Relaxed surfaces of Si11C12Ge (Pm)

Miller indices refer to the conventional cell with roughly a = 5.3 Å, b = 3.1 Å, c = 15.0 Å, beta = 90.0°. A slab's termination, or an adsorbate's site, needn't be the most stable one. Unless it was free, the lattice is the bulk crystal's, which may come from another functional.

A (100) slab (24 C, 2 Ge and 22 Si atoms), relaxed in r2SCAN+rVV10 with the first 18 atoms held:
48
Lattice="3.0621 0 0 0 15.0448 0 0 0 23.6258" pbc="T T F"
C 0 1.879 10.442
Si 0 -0.001 10.481
Si 0 5.053 10.481
C 0 6.93 10.483
Si 0 10.048 10.49
C 0 11.92 10.49
Si 1.531 7.552 11.372
C 1.531 9.432 11.372
Ge 0 2.535 12.261
C 0 4.49 12.258
Si 0 12.549 12.255
C 0 14.43 12.253
Si 1.531 5.073 13.149
C 1.531 6.944 13.146
Si 1.531 10.052 13.139
C 1.531 11.926 13.139
Si 1.531 15.035 13.147
C 1.531 1.855 13.188
Ge 0 2.672 7.033
C 0 4.468 7.002
C 0 14.299 7.042
Si 0 12.583 7.125
Si 1.531 5.169 7.671
C 1.531 11.729 7.67
Si 1.531 14.992 7.745
C 1.531 1.815 7.777
C 1.531 7.009 7.875
Si 1.531 9.872 7.91
Si 0 7.52 8.683
C 0 9.393 8.748
Si 1.531 2.557 9.569
C 1.531 4.441 9.591
Si 1.531 12.55 9.616
C 1.531 14.415 9.589
Si 0 7.612 14.003
C 0 9.444 14.032
Si 1.531 2.422 15.005
C 1.531 4.348 14.956
Si 1.531 12.49 15.01
C 1.531 14.38 14.95
Si 0 0.087 15.607
Si 0 5.03 15.628
C 0 1.831 15.769
C 0 11.916 15.764
C 0 6.82 15.915
Si 0 10.126 15.921
Si 1.531 7.656 16.515
C 1.531 9.358 16.563

A (100) slab (24 C, 2 Ge and 22 Si atoms), relaxed in r2SCAN+rVV10 with the first 18 atoms held:
48
Lattice="3.0621 0 0 0 15.0448 0 0 0 23.6269" pbc="T T F"
C 1.531 1.855 10.536
Si 1.531 5.072 10.497
C 1.531 6.943 10.494
Si 1.531 10.051 10.488
C 1.531 11.926 10.487
Si 1.531 15.035 10.496
Si 0 7.565 11.374
C 0 9.441 11.373
Si 1.531 2.52 12.253
C 1.531 4.415 12.256
Si 1.531 12.54 12.258
C 1.531 14.414 12.259
Si 0 -0.001 13.133
C 0 1.879 13.094
Si 0 5.053 13.133
C 0 6.93 13.135
Si 0 10.048 13.142
C 0 11.92 13.142
C 1.531 4.401 7.021
C 1.531 14.283 7.033
Si 1.531 2.681 7.096
Si 1.531 12.568 7.124
C 0 1.824 7.657
Si 0 5.145 7.665
C 0 11.717 7.671
Si 0 14.99 7.719
C 0 6.995 7.864
Si 0 9.855 7.907
Si 1.531 7.508 8.678
C 1.531 9.383 8.751
Ge 0 2.57 9.581
C 0 4.517 9.591
Si 0 12.557 9.609
C 0 14.431 9.578
Si 1.531 7.61 13.999
C 1.531 9.441 14.036
C 0 14.386 14.928
Ge 0 2.428 15.033
C 0 4.424 14.973
Si 0 12.5 14.995
Si 1.531 0.045 15.626
Si 1.531 5.097 15.634
C 1.531 11.945 15.759
C 1.531 1.776 15.877
C 1.531 6.872 15.936
Si 1.531 10.158 15.929
Si 0 7.705 16.534
C 0 9.404 16.579

A (010) slab (48 C, 4 Ge and 44 Si atoms), relaxed in r2SCAN+rVV10 with the first 48 atoms held:
96
Lattice="5.3033 0 0 -0.0012 15.0448 0 0 0 24.6174" pbc="T T F"
Si 0.889 0.01 10.012
C 2.653 0.631 10.012
Si 2.652 2.505 10.012
C 0.881 3.119 10.012
Si 0.881 4.993 10.012
C 4.417 5.614 10.012
Si 4.417 7.494 10.012
C 0.887 8.102 10.012
Si 0.89 9.973 10.012
C 2.649 10.63 10.012
Si 2.646 12.525 10.012
C 0.929 13.19 10.012
Si 3.526 0.001 11.543
C 5.299 0.615 11.543
Si 5.3 2.497 11.543
C 3.535 3.125 11.543
Si 3.535 4.997 11.543
C 1.766 5.604 11.543
Si 1.767 7.48 11.543
C 3.528 8.115 11.543
Si 3.526 9.992 11.543
C 0 10.555 11.543
Ge 0.002 12.51 11.543
C 3.487 13.166 11.543
Si 0.889 0.01 13.074
C 2.653 0.631 13.074
Si 2.652 2.505 13.074
C 0.881 3.119 13.074
Si 0.881 4.993 13.074
C 4.417 5.614 13.074
Si 4.417 7.494 13.074
C 0.887 8.102 13.074
Si 0.89 9.973 13.074
C 2.649 10.63 13.074
Si 2.646 12.525 13.074
C 0.929 13.19 13.074
Si 3.526 0.001 14.605
C 5.299 0.615 14.605
Si 5.3 2.497 14.605
C 3.535 3.125 14.605
Si 3.535 4.997 14.605
C 1.766 5.604 14.605
Si 1.767 7.48 14.605
C 3.528 8.115 14.605
Si 3.526 9.992 14.605
C 0 10.555 14.605
Ge 0.002 12.51 14.605
C 3.487 13.166 14.605
C 0.916 13.257 6.824
C 0.887 3.157 6.892
C 0.885 8.133 6.883
C 2.651 0.709 6.95
C 4.43 5.68 6.98
C 2.619 10.701 6.979
Si 0.706 4.892 7.125
Si 1.063 9.868 7.118
Si 2.469 12.441 7.098
Si 1.056 14.98 7.089
Si 2.483 2.431 7.155
Si 4.595 7.407 7.167
Si 3.528 0.025 8.417
C 5.296 0.626 8.443
Si 0.012 2.508 8.401
Si 3.529 5.016 8.436
C 1.772 5.628 8.444
Si 1.753 7.497 8.402
Si 3.529 10.017 8.432
C 5.295 10.587 8.434
Ge 0.004 12.539 8.379
C 3.491 13.19 8.438
C 3.559 3.151 8.461
C 3.507 8.146 8.456
Si 0.889 0.029 16.205
C 2.641 0.652 16.162
Si 2.663 2.52 16.213
C 0.902 3.147 16.156
Si 0.873 5.012 16.183
C 4.421 5.635 16.173
Si 4.401 7.506 16.211
C 0.86 8.133 16.158
Si 0.892 10.001 16.194
C 2.643 10.657 16.184
Si 2.663 12.549 16.215
C 0.943 13.206 16.209
Si 1.934 7.394 17.449
Si 5.13 2.421 17.463
Si 3.358 4.892 17.493
Si 3.695 9.871 17.49
Si 3.689 14.978 17.502
C 1.774 5.669 17.643
Ge 5.179 12.441 17.61
C 5.29 0.696 17.665
C 3.539 3.158 17.726
C 3.517 8.138 17.72
C 5.29 10.618 17.672
C 3.498 13.249 17.706

A (310) slab (84 C, 7 Ge and 77 Si atoms), relaxed in r2SCAN+rVV10 with the first 72 atoms held:
168
Lattice="10.6073 0 0 -0.0006 15.0448 0 0 0 23.1673" pbc="T T F"
Si 4.415 0.001 10.046
C 7.953 0.615 10.049
C 4.416 8.115 10.048
Si 4.415 9.992 10.046
Si 2.649 12.525 10.049
C 4.395 13.166 10.012
Si 9.726 0.01 10.058
C 2.652 0.631 10.054
Si 2.652 2.505 10.054
Si 7.954 2.496 10.051
C 4.419 3.125 10.053
C 9.722 3.119 10.051
Si 4.419 4.997 10.053
Si 9.722 4.993 10.051
C 0.883 5.604 10.052
C 6.186 5.614 10.052
Si 0.883 7.48 10.053
Si 6.186 7.493 10.052
C 9.725 8.102 10.057
Si 9.726 9.973 10.06
C 2.65 10.63 10.052
C 7.955 10.555 10.054
Ge 7.956 12.51 10.056
C 9.746 13.19 10.093
C 1.743 13.166 11.543
Si 1.763 0.001 11.577
Si 7.074 0.01 11.589
C 0 0.63 11.585
C 5.301 0.615 11.58
Si 0 2.505 11.584
Si 5.302 2.496 11.582
C 1.768 3.125 11.584
C 7.07 3.119 11.582
Si 1.767 4.997 11.584
Si 7.07 4.993 11.582
C 3.535 5.613 11.583
C 8.838 5.604 11.583
Si 3.534 7.493 11.583
Si 8.839 7.48 11.584
C 1.764 8.114 11.579
C 7.073 8.101 11.588
Si 1.763 9.991 11.577
Si 7.074 9.972 11.591
C 5.303 10.555 11.585
C 10.606 10.63 11.583
Ge 5.304 12.51 11.587
Si 10.604 12.525 11.58
C 7.094 13.19 11.624
Si 4.422 0.01 13.12
Si 9.719 0.001 13.108
C 2.649 0.615 13.111
C 7.956 0.63 13.116
Si 2.65 2.496 13.113
Si 7.955 2.505 13.115
C 4.418 3.119 13.113
C 9.723 3.125 13.115
Si 4.418 4.993 13.113
Si 9.723 4.997 13.115
C 0.883 5.613 13.114
C 6.186 5.604 13.114
Si 0.882 7.493 13.114
Si 6.187 7.48 13.115
C 4.421 8.101 13.119
C 9.719 8.114 13.11
Si 4.423 9.972 13.122
Si 9.718 9.991 13.108
C 2.651 10.555 13.116
C 7.954 10.63 13.114
Ge 2.653 12.51 13.118
Si 7.952 12.525 13.111
C 9.699 13.166 13.074
C 4.442 13.19 13.155
C 4.416 3.155 6.931
C 9.715 3.162 6.932
C 4.434 8.137 6.934
C 9.72 8.137 6.925
C 4.486 13.254 6.915
C 9.661 13.255 6.9
C 2.668 0.692 6.992
C 7.948 0.715 6.989
C 0.871 5.68 7.018
C 6.179 5.67 7.013
C 2.669 10.625 6.985
C 7.981 10.696 7.018
Ge 2.811 12.445 7.057
Si 8.099 12.44 7.131
Si 4.272 14.979 7.144
Si 9.537 14.982 7.142
Si 2.825 2.418 7.194
Si 8.119 2.435 7.195
Si 4.597 4.889 7.164
Si 9.897 4.897 7.165
Si 0.706 7.407 7.208
Si 6.018 7.395 7.208
Si 4.26 9.87 7.164
Si 9.54 9.87 7.164
Si 5.289 2.519 8.447
Si 10.591 2.513 8.44
Si 3.552 7.501 8.444
Si 8.853 7.505 8.446
Ge 10.6 12.541 8.436
Si 5.288 12.55 8.427
C 7.028 13.191 8.431
Si 1.774 0.031 8.46
Si 7.065 0.026 8.45
C 0.005 0.633 8.484
C 5.312 0.647 8.496
C 1.745 3.146 8.498
C 7.047 3.154 8.506
Si 1.773 5.013 8.474
Si 7.076 5.018 8.478
C 3.531 5.63 8.484
C 8.832 5.635 8.487
C 1.794 8.137 8.503
C 7.093 8.144 8.495
Si 1.77 10.005 8.472
Si 7.065 10.015 8.467
C 0.007 10.589 8.479
C 5.31 10.657 8.475
C 1.79 13.207 8.498
Si 1.77 0.033 14.721
Si 7.068 0.022 14.7
C 0.004 0.631 14.677
C 5.313 0.647 14.676
Si 5.289 2.52 14.724
Si 10.59 2.511 14.721
C 1.745 3.144 14.664
C 7.046 3.155 14.664
Si 1.773 5.011 14.69
Si 7.075 5.019 14.691
C 3.529 5.632 14.682
C 8.833 5.632 14.679
Si 3.551 7.503 14.725
Si 8.853 7.503 14.719
C 1.791 8.132 14.677
C 7.096 8.148 14.658
Si 1.766 9.999 14.708
Si 7.07 10.021 14.69
C -0.001 10.584 14.701
C 5.318 10.662 14.681
Si 5.305 12.555 14.716
C 7.045 13.188 14.652
Ge 10.583 12.536 14.758
C 1.774 13.209 14.756
Si 2.829 2.429 15.973
Si 8.115 2.424 15.969
Si 4.597 4.899 16.001
Si 9.897 4.887 16.002
Si 0.708 7.384 15.962
Si 6.016 7.417 15.955
Si 9.544 9.842 16.018
Si 4.256 9.897 15.99
Si 2.844 12.435 16.024
Si 4.257 14.964 16.008
Si 9.551 14.995 16.039
C 6.174 5.69 16.147
C 2.684 10.697 16.147
Ge 8.066 12.448 16.126
C 2.67 0.706 16.178
C 7.946 0.7 16.172
C 4.42 3.165 16.238
C 9.711 3.151 16.233
C 0.875 5.66 16.155
C 9.724 8.11 16.247
C 4.43 8.162 16.227
C 7.965 10.622 16.186
C 4.426 13.23 16.197
C 9.725 13.278 16.33

A (110) slab (48 C, 4 Ge and 44 Si atoms), relaxed in r2SCAN+rVV10 with the first 36 atoms held:
96
Lattice="6.1239 0 0 -0.0011 15.0448 0 0 0 23.6259" pbc="T T F"
Si 0.004 0.01 10.489
Si 3.054 0.001 10.482
C 3.062 3.125 10.487
C 6.121 3.119 10.485
Si 3.061 4.997 10.487
Si 6.121 4.993 10.485
C 0.003 8.102 10.489
C 3.055 8.115 10.483
Si 0.005 9.973 10.49
Si 3.054 9.992 10.482
C 0.039 13.19 10.51
C 3.019 13.166 10.463
C 1.532 0.631 11.371
C 4.589 0.615 11.368
Si 1.531 2.505 11.371
Si 4.59 2.496 11.369
C 1.528 10.63 11.37
C 4.592 10.555 11.371
Si 1.526 12.525 11.368
Ge 4.594 12.51 11.372
C 3.06 5.613 12.254
C 6.122 5.604 12.254
Si 3.059 7.493 12.254
Si 6.123 7.48 12.254
Si 1.523 0.001 13.134
Si 4.597 0.01 13.141
C 1.53 3.125 13.139
C 4.59 3.119 13.137
Si 1.53 4.997 13.138
Si 4.59 4.993 13.137
C 1.524 8.115 13.135
C 4.596 8.102 13.141
Si 1.522 9.992 13.134
Si 4.598 9.973 13.142
C 1.488 13.166 13.115
C 4.632 13.19 13.162
C 3.06 5.659 7.053
C 6.122 5.669 7.057
Si 3.06 7.359 7.099
Si 6.123 7.37 7.104
Si 1.528 4.903 7.701
Si 4.593 4.905 7.702
C 1.535 8.198 7.702
C 4.586 8.2 7.7
C 1.579 13.243 7.791
C 4.544 13.24 7.825
C 1.528 3.114 7.863
C 4.593 3.116 7.867
Si 1.538 9.983 7.985
Si 4.583 9.979 8.007
Si 1.54 14.981 8.002
Si 4.581 14.978 8.018
Si -0.001 2.545 8.622
Si 3.06 2.556 8.626
Ge 0.008 12.614 8.603
Si 3.052 12.625 8.616
C 0.001 0.652 8.683
C 3.059 0.674 8.691
C 0 10.626 8.664
C 3.059 10.692 8.662
C 1.529 5.6 9.592
C 4.591 5.606 9.593
Si 1.53 7.43 9.624
Si 4.59 7.438 9.628
C 0 0.631 14.041
C 3.058 0.612 14.045
Si 0 2.496 14.013
Si 3.059 2.487 14.015
C 3.06 10.526 14.045
C 6.122 10.607 14.028
Si 0.002 12.489 14.041
Ge 3.056 12.475 14.066
C 1.528 5.663 14.877
C 4.592 5.651 14.878
Si 1.527 7.538 14.948
Si 4.594 7.523 14.945
Si 0 5.174 15.712
Si 3.059 5.188 15.724
C 6.117 8.054 15.75
C 3.066 8.031 15.764
Si 6.116 0.049 15.883
Si 3.066 0.057 15.905
Si 6.107 9.898 15.946
C 6.094 13.213 15.857
C 0.001 3.32 15.953
C 3.058 3.322 15.959
Si 3.077 9.877 15.972
C 3.091 13.236 15.961
Si 1.528 2.463 16.503
Si 4.592 2.475 16.501
Si 4.6 12.364 16.492
C 1.525 0.745 16.585
C 4.596 0.761 16.591
C 1.529 10.575 16.611
C 4.592 10.646 16.617
Ge 1.521 12.371 16.641

A (010) slab (72 C, 6 Ge and 66 Si atoms), relaxed in r2SCAN+rVV10 with the first 48 atoms held:
144
Lattice="5.3033 0 0 -0.0012 15.0448 0 0 0 30.7417" pbc="T T F"
Si 0.889 0.01 13.074
C 2.653 0.631 13.074
Si 2.652 2.505 13.074
C 0.881 3.119 13.074
Si 0.881 4.993 13.074
C 4.417 5.614 13.074
Si 4.417 7.494 13.074
C 0.887 8.102 13.074
Si 0.89 9.973 13.074
C 2.649 10.63 13.074
Si 2.646 12.525 13.074
C 0.929 13.19 13.074
Si 3.526 0.001 14.605
C 5.299 0.615 14.605
Si 5.3 2.497 14.605
C 3.535 3.125 14.605
Si 3.535 4.997 14.605
C 1.766 5.604 14.605
Si 1.767 7.48 14.605
C 3.528 8.115 14.605
Si 3.526 9.992 14.605
C 0 10.555 14.605
Ge 0.002 12.51 14.605
C 3.487 13.166 14.605
Si 0.889 0.01 16.136
C 2.653 0.631 16.136
Si 2.652 2.505 16.136
C 0.881 3.119 16.136
Si 0.881 4.993 16.136
C 4.417 5.614 16.136
Si 4.417 7.494 16.136
C 0.887 8.102 16.136
Si 0.89 9.973 16.136
C 2.649 10.63 16.136
Si 2.646 12.525 16.136
C 0.929 13.19 16.136
Si 3.526 0.001 17.667
C 5.299 0.615 17.667
Si 5.3 2.497 17.667
C 3.535 3.125 17.667
Si 3.535 4.997 17.667
C 1.766 5.604 17.667
Si 1.767 7.48 17.667
C 3.528 8.115 17.667
Si 3.526 9.992 17.667
C 0 10.555 17.667
Ge 0.002 12.51 17.667
C 3.487 13.166 17.667
C 0.919 13.256 6.77
C 2.658 0.712 6.918
C 0.886 3.157 6.861
C 0.886 8.124 6.852
C 2.621 10.695 6.949
C 4.422 5.676 6.96
Si 2.482 2.432 7.131
Si 0.699 4.89 7.102
Si 4.595 7.402 7.146
Si 1.067 9.858 7.085
Si 2.469 12.438 7.056
Si 1.064 14.978 7.05
Ge 0 12.532 8.318
Si 3.539 0.023 8.379
C 0.002 0.625 8.406
Si 0.009 2.505 8.365
C 3.557 3.15 8.44
Si 3.518 5.014 8.416
C 1.761 5.624 8.425
Si 1.754 7.492 8.372
C 3.506 8.143 8.434
Si 3.534 10.013 8.403
C 5.3 10.583 8.399
C 3.492 13.189 8.393
C 0.918 13.183 9.934
Si 0.901 0.008 9.975
C 2.674 0.626 9.976
Si 2.656 2.503 9.996
C 0.875 3.112 9.971
Si 0.865 4.99 9.996
C 4.397 5.616 9.994
Si 4.412 7.497 9.999
C 0.89 8.105 9.969
Si 0.9 9.98 9.983
C 2.667 10.632 9.982
Si 2.648 12.525 9.97
Si 3.527 0.004 11.522
C 0.005 0.611 11.52
Si 0.004 2.497 11.52
C 3.537 3.125 11.532
Si 3.533 5 11.532
C 1.759 5.606 11.527
Si 1.758 7.488 11.519
C 3.525 8.121 11.532
Si 3.527 10 11.527
C 0.006 10.559 11.521
Ge 0.01 12.519 11.504
C 3.481 13.166 11.518
Si 0.889 0.011 19.222
C 2.659 0.628 19.216
Si 2.658 2.506 19.22
C 0.881 3.119 19.21
Si 0.877 4.996 19.211
C 4.41 5.616 19.214
Si 4.408 7.499 19.22
C 0.882 8.109 19.209
Si 0.89 9.983 19.22
C 2.657 10.631 19.222
Si 2.656 12.529 19.23
C 0.928 13.186 19.233
Si 5.302 2.493 20.747
Si 3.517 4.993 20.744
C 1.743 5.606 20.749
Si 1.758 7.485 20.742
Si 3.536 0 20.758
C 0.015 0.607 20.767
C 3.528 3.119 20.767
C 3.529 8.114 20.768
Si 3.54 9.993 20.758
C 0.019 10.559 20.771
Ge 0.009 12.515 20.794
C 3.479 13.163 20.785
C 2.651 0.65 22.318
C 0.899 3.146 22.301
Si 0.861 5.01 22.327
C 4.409 5.63 22.315
C 0.859 8.13 22.305
C 2.652 10.653 22.344
Si 0.901 0.028 22.37
Si 2.66 2.518 22.369
Si 4.4 7.5 22.364
Si 0.902 9.996 22.354
Si 2.666 12.544 22.39
C 0.949 13.206 22.39
Si 5.128 2.424 23.611
Si 3.348 4.891 23.639
Si 1.933 7.389 23.594
Si 3.702 9.862 23.648
Si 3.699 14.977 23.661
C 5.298 0.701 23.823
C 1.763 5.664 23.788
C 5.295 10.611 23.833
Ge 5.182 12.435 23.785
C 3.536 3.158 23.879
C 3.517 8.129 23.874
C 3.504 13.25 23.877

A (310) slab (132 C, 11 Ge and 121 Si atoms), relaxed in r2SCAN+rVV10 with the first 118 atoms held:
264
Lattice="10.6073 0 0 -0.0006 15.0448 0 0 0 29.2912" pbc="T T F"
Si 1.763 0.001 11.577
Si 7.074 0.01 11.589
C 0 0.63 11.585
C 5.301 0.615 11.58
Si 0 2.505 11.584
Si 5.302 2.496 11.582
C 1.768 3.125 11.584
C 7.07 3.119 11.582
Si 1.767 4.997 11.584
Si 7.07 4.993 11.582
C 3.535 5.613 11.583
C 8.838 5.604 11.583
Si 3.534 7.493 11.583
Si 8.839 7.48 11.584
C 1.764 8.114 11.579
C 7.073 8.101 11.588
Si 1.763 9.991 11.577
Si 7.074 9.972 11.591
C 5.303 10.555 11.585
C 10.606 10.63 11.583
Ge 5.304 12.51 11.587
Si 10.604 12.525 11.58
C 7.094 13.19 11.624
Si 4.422 0.01 13.12
Si 9.719 0.001 13.108
C 2.649 0.615 13.111
C 7.956 0.63 13.116
Si 2.65 2.496 13.113
Si 7.955 2.505 13.115
C 4.418 3.119 13.113
C 9.723 3.125 13.115
Si 4.418 4.993 13.113
Si 9.723 4.997 13.115
C 0.883 5.613 13.114
C 6.186 5.604 13.114
Si 0.882 7.493 13.114
Si 6.187 7.48 13.115
C 4.421 8.101 13.119
C 9.719 8.114 13.11
Si 4.423 9.972 13.122
Si 9.718 9.991 13.108
C 2.651 10.555 13.116
C 7.954 10.63 13.114
Ge 2.653 12.51 13.118
Si 7.952 12.525 13.111
C 9.699 13.166 13.074
C 4.442 13.19 13.155
Si 7.067 0.001 14.638
C 5.304 0.63 14.647
C 10.605 0.615 14.642
Si 5.303 2.505 14.646
Si 10.605 2.496 14.644
C 1.766 3.119 14.644
C 7.071 3.125 14.646
Si 1.766 4.993 14.644
Si 7.071 4.997 14.646
C 3.534 5.603 14.645
C 8.838 5.613 14.645
Si 3.535 7.48 14.646
Si 8.838 7.493 14.645
C 7.067 8.114 14.641
Si 7.066 9.991 14.639
C -0.001 10.555 14.647
C 5.302 10.629 14.645
Ge 0.001 12.509 14.649
Si 5.3 12.525 14.642
C 7.047 13.166 14.605
Si 1.77 0.01 14.651
C 1.769 8.101 14.65
Si 1.771 9.972 14.652
C 1.79 13.189 14.686
C 4.395 13.166 16.136
Si 4.415 0.001 16.169
Si 9.725 0.01 16.182
C 2.652 0.63 16.178
C 7.953 0.615 16.173
Si 2.651 2.504 16.177
Si 7.953 2.496 16.174
C 4.419 3.125 16.177
C 9.721 3.119 16.175
Si 4.419 4.997 16.177
Si 9.721 4.993 16.175
C 0.883 5.603 16.176
C 6.186 5.613 16.176
Si 0.883 7.48 16.177
Si 6.186 7.493 16.176
C 4.416 8.114 16.172
C 9.725 8.101 16.181
Si 4.414 9.991 16.17
Si 9.726 9.972 16.183
C 2.65 10.629 16.176
C 7.955 10.555 16.178
Si 2.648 12.524 16.173
Ge 7.956 12.509 16.18
C 9.745 13.189 16.217
Si 1.763 0.001 17.7
Si 7.074 0.01 17.713
C 0 0.63 17.709
C 5.301 0.615 17.704
Si -0.001 2.504 17.708
Si 5.301 2.496 17.705
C 1.767 3.125 17.708
C 7.069 3.118 17.706
Si 1.767 4.997 17.708
Si 7.069 4.993 17.706
C 3.534 5.613 17.707
C 8.838 5.603 17.707
Si 3.534 7.493 17.707
Si 8.838 7.48 17.708
C 1.764 8.114 17.703
C 7.073 8.101 17.712
Si 1.763 9.991 17.701
Si 7.074 9.972 17.714
C 5.303 10.555 17.709
C 10.605 10.629 17.707
Ge 5.304 12.509 17.711
Si 10.604 12.524 17.704
C 1.743 13.165 17.667
C 4.42 3.149 6.918
C 9.718 3.156 6.919
C 4.434 8.123 6.921
C 9.718 8.123 6.912
C 4.488 13.247 6.887
C 9.66 13.248 6.873
C 2.666 0.688 6.977
C 7.944 0.711 6.976
C 0.877 5.671 7.012
C 6.188 5.661 7.008
C 2.667 10.614 6.969
C 7.977 10.685 7.006
Ge 2.814 12.435 7.025
Si 4.257 9.856 7.149
Si 9.535 9.857 7.149
Si 8.099 12.43 7.109
Si 4.269 14.971 7.126
Si 9.531 14.974 7.124
Si 2.829 2.413 7.184
Si 8.122 2.43 7.187
Si 4.605 4.882 7.156
Si 9.903 4.889 7.158
Si 0.705 7.397 7.2
Si 6.019 7.386 7.202
Si 1.766 0.022 8.437
Si 7.057 0.018 8.431
Si 5.295 2.51 8.431
Si 10.597 2.504 8.422
Si 3.549 7.49 8.429
Si 8.851 7.496 8.434
Si 5.294 12.539 8.395
Ge 10.604 12.53 8.404
C 7.029 13.184 8.404
C 0 0.626 8.466
C 5.305 0.64 8.481
C 1.749 3.139 8.489
C 7.052 3.147 8.5
Si 1.784 5.005 8.464
Si 7.087 5.01 8.471
C 3.541 5.62 8.477
C 8.842 5.625 8.483
C 1.792 8.128 8.492
C 7.092 8.136 8.488
Si 1.763 9.995 8.454
Si 7.058 10.007 8.454
C 0.001 10.58 8.46
C 5.304 10.648 8.457
C 1.791 13.2 8.461
Si 9.722 0.005 10.044
C 2.633 0.619 10.036
C 7.937 0.604 10.032
Si 2.65 2.497 10.049
Si 7.954 2.489 10.048
C 4.427 3.115 10.032
C 9.732 3.108 10.029
C 0.903 5.602 10.044
C 6.204 5.611 10.046
C 4.409 8.109 10.026
C 9.719 8.099 10.036
Si 4.404 9.99 10.037
Si 9.717 9.976 10.049
C 2.633 10.626 10.032
C 7.937 10.556 10.04
Si 2.65 12.52 10.007
Ge 7.954 12.514 10.032
C 4.409 13.155 9.968
Si 4.407 15.039 10.033
Si 4.432 4.99 10.051
Si 9.737 4.985 10.05
Si 0.886 7.481 10.05
Si 6.187 7.491 10.051
C 9.763 13.18 10.056
C 1.747 13.165 11.521
C 7.099 13.187 17.77
Si 2.648 2.487 19.241
Si 7.956 2.498 19.242
Si 4.431 4.987 19.239
Si 9.738 4.987 19.24
C 0.903 5.61 19.246
C 6.205 5.603 19.244
Si 0.885 7.491 19.241
Si 6.187 7.481 19.239
Si 9.71 9.992 19.245
C 9.721 13.156 19.242
Si 9.714 15.039 19.247
Si 4.414 0.004 19.255
C 2.629 0.601 19.256
C 7.94 0.621 19.255
C 4.425 3.109 19.258
C 9.734 3.113 19.261
C 4.412 8.098 19.264
C 9.715 8.11 19.256
Si 4.41 9.972 19.252
C 2.628 10.554 19.259
C 7.941 10.627 19.252
Ge 2.639 12.512 19.273
Si 7.964 12.521 19.271
C 4.45 13.178 19.316
Si 7.06 0.014 20.842
C 5.307 0.64 20.813
C 10.604 0.624 20.82
C 1.75 3.136 20.797
C 7.05 3.149 20.794
Si 1.785 5.002 20.823
Si 7.087 5.012 20.822
C 3.539 5.623 20.813
C 8.844 5.622 20.808
C 1.789 8.124 20.812
C 7.095 8.14 20.79
Si 1.757 9.989 20.849
Si 7.063 10.012 20.827
C 10.6 10.575 20.846
C 5.313 10.652 20.819
C 7.048 13.18 20.805
Si 1.761 0.025 20.87
Si 5.295 2.511 20.864
Si 10.596 2.502 20.864
Si 3.549 7.493 20.863
Si 8.851 7.492 20.854
Si 5.309 12.543 20.866
Ge 10.587 12.525 20.92
C 1.773 13.204 20.914
Si 2.834 2.423 22.107
Si 8.117 2.419 22.101
Si 4.605 4.891 22.133
Si 9.902 4.879 22.133
Si 0.707 7.374 22.094
Si 6.017 7.408 22.086
Si 4.254 9.884 22.127
Si 4.254 14.956 22.148
Si 9.537 9.827 22.158
Si 2.848 12.425 22.174
Si 9.544 14.987 22.182
C 2.669 0.701 22.318
C 7.94 0.697 22.309
C 0.882 5.65 22.284
C 6.183 5.681 22.276
C 7.96 10.612 22.324
C 2.683 10.686 22.285
Ge 8.064 12.438 22.278
C 4.429 13.221 22.346
C 9.713 3.145 22.369
C 4.425 3.158 22.374
C 4.43 8.149 22.364
C 9.722 8.096 22.384
C 9.722 13.272 22.484
